Relaxed structures: P21/m TaSe3(001) on P21/c HfO2(10-1)

2 cells of TaSe3(001) on 2 of HfO2(10-1), with [010] along [101]; the film is strained by +4.7% and −4.7% in the plane and +0.5% along its normal. The learned potential PET-MAD placed the film on the substrate, for up to three pairs of terminations. DFT then relaxed up to 6 Å on each side of the interface, with the rest of the substrate held and the rest of the film rigid, and the same atoms of each slab alone.

The interface (40 Hf, 80 O, 48 Se and 16 Ta atoms), relaxed in r2SCAN+rVV10:
184
Lattice="0 6.7011 0 -10.3409 0 0 0 0 53.76" pbc="T T F"
O -5.58 5.865 6.838
O -0.41 5.865 6.838
O -6.394 2.889 7.745
O -1.224 2.889 7.745
Hf -5.343 0.942 7.775
Hf -0.172 0.942 7.775
O -9.11 2.549 7.959
O -3.94 2.549 7.959
Hf -10.25 4.399 8.153
Hf -5.08 4.399 8.153
O -9.373 6.367 8.797
O -4.202 6.367 8.797
O -6.844 0.722 9.005
O -1.673 0.722 9.005
Hf -7.598 2.687 9.444
Hf -2.427 2.687 9.444
O -6.49 4.677 9.648
O -1.319 4.677 9.648
O -9.009 4.205 9.986
O -3.838 4.205 9.986
Hf -7.963 6.146 10.198
Hf -2.792 6.146 10.198
O -8.628 1.393 10.726
O -3.457 1.393 10.726
O -6.049 2.514 10.919
O -0.878 2.514 10.919
Hf -5.387 4.398 11.563
Hf -0.217 4.398 11.563
O -6.411 6.389 11.715
O -1.241 6.389 11.715
O -9.086 5.922 11.984
O -3.916 5.922 11.984
Hf -10.132 1.22 12.09
Hf -4.962 1.22 12.09
O -9.493 3.136 12.755
O -4.323 3.136 12.755
O -6.908 4.235 12.917
O -1.737 4.235 12.917
Hf -7.542 6.173 13.552
Hf -2.371 6.173 13.552
O -6.504 1.446 13.692
O -1.334 1.446 13.692
O -9.007 0.967 13.954
O -3.837 0.967 13.954
Hf -7.97 2.941 14.095
Hf -2.799 2.941 14.095
O -8.604 4.879 14.729
O -3.433 4.879 14.729
O -6.018 5.977 14.892
O -0.848 5.977 14.892
Hf -5.385 1.214 15.526
Hf -0.214 1.214 15.526
O -6.422 3.188 15.666
O -1.252 3.188 15.666
O -9.089 2.709 15.929
O -3.919 2.709 15.929
Hf -10.127 4.683 16.069
Hf -4.956 4.683 16.069
O -9.493 6.621 16.703
O -4.323 6.621 16.703
O -6.908 1.018 16.866
O -1.737 1.018 16.866
Hf -7.542 2.956 17.501
Hf -2.371 2.956 17.501
O -6.504 4.93 17.641
O -1.334 4.93 17.641
O -9.007 4.452 17.903
O -3.837 4.452 17.903
Hf -7.97 6.426 18.044
Hf -2.799 6.426 18.044
O -8.604 1.662 18.678
O -3.433 1.662 18.678
O -6.018 2.761 18.841
O -0.848 2.761 18.841
Hf -5.385 4.698 19.475
Hf -0.214 4.698 19.475
O -6.422 6.673 19.615
O -1.252 6.673 19.615
O -9.089 6.194 19.878
O -3.919 6.194 19.878
Hf -10.127 1.467 20.018
Hf -4.956 1.467 20.018
O -9.493 3.404 20.652
O -4.323 3.404 20.652
O -6.908 4.503 20.815
O -1.737 4.503 20.815
Hf -7.556 6.429 21.468
Hf -2.372 6.429 21.47
O -6.519 1.722 21.558
O -1.325 1.713 21.611
O -3.818 1.25 21.835
O -9.022 1.243 21.885
Hf -7.981 3.231 21.999
Hf -2.792 3.231 21.987
O -3.438 5.125 22.617
O -8.634 5.139 22.656
O -5.988 6.251 22.748
O -0.915 6.272 22.905
Hf -5.363 1.494 23.341
Hf -0.234 1.482 23.452
O -6.394 3.422 23.536
O -1.255 3.413 23.609
O -9.072 2.961 23.909
O -3.881 2.961 23.884
Hf -4.995 4.957 24.017
Hf -10.161 4.951 24.122
O -4.226 0.235 24.503
O -9.449 0.211 24.607
O -6.851 1.252 24.659
O -1.602 1.342 25.033
Hf -7.599 3.25 25.378
Hf -2.484 3.301 25.414
O -6.537 5.146 25.41
O -1.394 5.132 25.541
O -3.832 4.755 25.743
O -8.953 4.724 25.808
Hf -7.888 6.69 25.793
Hf -2.841 6.658 25.868
O -8.118 1.798 26.68
O -3.406 1.914 26.773
Se -5.352 6.69 27.646
Se -5.758 3.487 28.019
Se -2.04 3.587 28.509
Se -2.064 0.073 28.56
Se -9.738 1.887 28.771
Ta -3.967 1.921 28.824
Se -9.544 5.236 28.772
Ta -4.095 5.224 29.203
Ta -0.143 0.199 30.546
Ta -0.158 3.553 30.542
Se -4.983 0.273 30.785
Se -4.924 3.476 30.88
Se -8.542 1.882 31.069
Se -8.527 5.228 31.076
Se -2.043 1.879 31.247
Se -2.048 5.228 31.276
Se -0.206 0.203 33.261
Se -0.206 3.554 33.261
Se -4.066 0.208 33.433
Se -4.066 3.559 33.433
Se -7.607 1.892 33.64
Se -7.607 5.242 33.64
Ta -2.09 1.889 33.98
Ta -2.09 5.239 33.98
Ta -8.59 0.212 35.377
Ta -8.59 3.563 35.377
Se -3.031 0.256 35.734
Se -3.031 3.607 35.734
Se -0.184 1.883 36
Se -0.184 5.234 36
Se -6.878 1.884 36.45
Se -6.878 5.235 36.45
Se -8.867 0.215 38.198
Se -8.867 3.566 38.198
Se -5.224 0.21 38.649
Se -5.224 3.56 38.649
Se -2.367 1.845 38.907
Se -2.367 5.195 38.907
Ta -7.16 1.888 39.277
Ta -7.16 5.239 39.277
Ta -3.316 0.212 40.661
Ta -3.316 3.563 40.661
Se -8.147 0.203 41.016
Se -8.147 3.553 41.016
Se -1.344 1.898 41.209
Se -1.344 5.248 41.209
Se -5.199 1.889 41.383
Se -5.199 5.24 41.383
Se -3.348 0.22 43.395
Se -3.348 3.57 43.395
Se -7.201 0.217 43.641
Se -7.201 3.567 43.641
Se -0.361 1.901 43.729
Se -0.361 5.251 43.729
Ta -5.216 1.895 44.128
Ta -5.216 5.246 44.128
Ta -1.38 0.225 45.433
Ta -1.38 3.575 45.433
Se -6.134 0.22 45.891
Se -6.134 3.571 45.891
Se -3.301 1.897 46.134
Se -3.301 5.248 46.134
Se -0.158 1.905 46.918
Se -0.158 5.256 46.918

The strained slab of P21/m TaSe3(001) alone (48 Se and 16 Ta atoms), relaxed in r2SCAN+rVV10:
64
Lattice="0 6.7011 0 -10.3409 0 0 0 0 33.6" pbc="T T F"
Se -5.295 0.16 7.218
Se -5.295 3.511 7.218
Se -2.151 0.161 7.986
Se -2.151 3.512 7.987
Se -9.693 1.839 8.21
Se -9.693 5.19 8.21
Ta -4.064 1.839 8.681
Ta -4.064 5.19 8.681
Ta -0.234 0.165 9.973
Ta -0.234 3.515 9.973
Se -5.084 0.157 10.393
Se -5.084 3.507 10.393
Se -8.622 1.841 10.521
Se -8.622 5.192 10.521
Se -2.116 1.839 10.73
Se -2.116 5.189 10.73
Se -0.283 0.166 12.74
Se -0.283 3.517 12.74
Se -4.143 0.171 12.912
Se -4.143 3.521 12.912
Se -7.683 1.854 13.119
Se -7.683 5.205 13.119
Ta -2.166 1.851 13.459
Ta -2.166 5.202 13.459
Ta -8.666 0.175 14.856
Ta -8.666 3.525 14.856
Se -3.108 0.219 15.213
Se -3.108 3.569 15.213
Se -0.26 1.846 15.479
Se -0.26 5.197 15.479
Se -6.955 1.847 15.928
Se -6.955 5.197 15.928
Se -8.943 0.178 17.677
Se -8.943 3.529 17.677
Se -5.3 0.172 18.128
Se -5.3 3.523 18.128
Se -2.444 1.807 18.386
Se -2.444 5.158 18.386
Ta -7.236 1.851 18.756
Ta -7.236 5.202 18.756
Ta -3.392 0.175 20.14
Ta -3.392 3.525 20.14
Se -8.224 0.166 20.495
Se -8.224 3.516 20.495
Se -1.421 1.86 20.687
Se -1.421 5.211 20.687
Se -5.275 1.852 20.862
Se -5.275 5.202 20.862
Se -3.424 0.182 22.873
Se -3.424 3.533 22.873
Se -7.277 0.18 23.12
Se -7.277 3.53 23.12
Se -0.437 1.863 23.207
Se -0.437 5.214 23.207
Ta -5.293 1.858 23.606
Ta -5.293 5.209 23.606
Ta -1.456 0.188 24.912
Ta -1.456 3.538 24.912
Se -6.211 0.183 25.37
Se -6.211 3.533 25.37
Se -3.377 1.86 25.613
Se -3.377 5.21 25.613
Se -0.235 1.868 26.397
Se -0.235 5.218 26.397
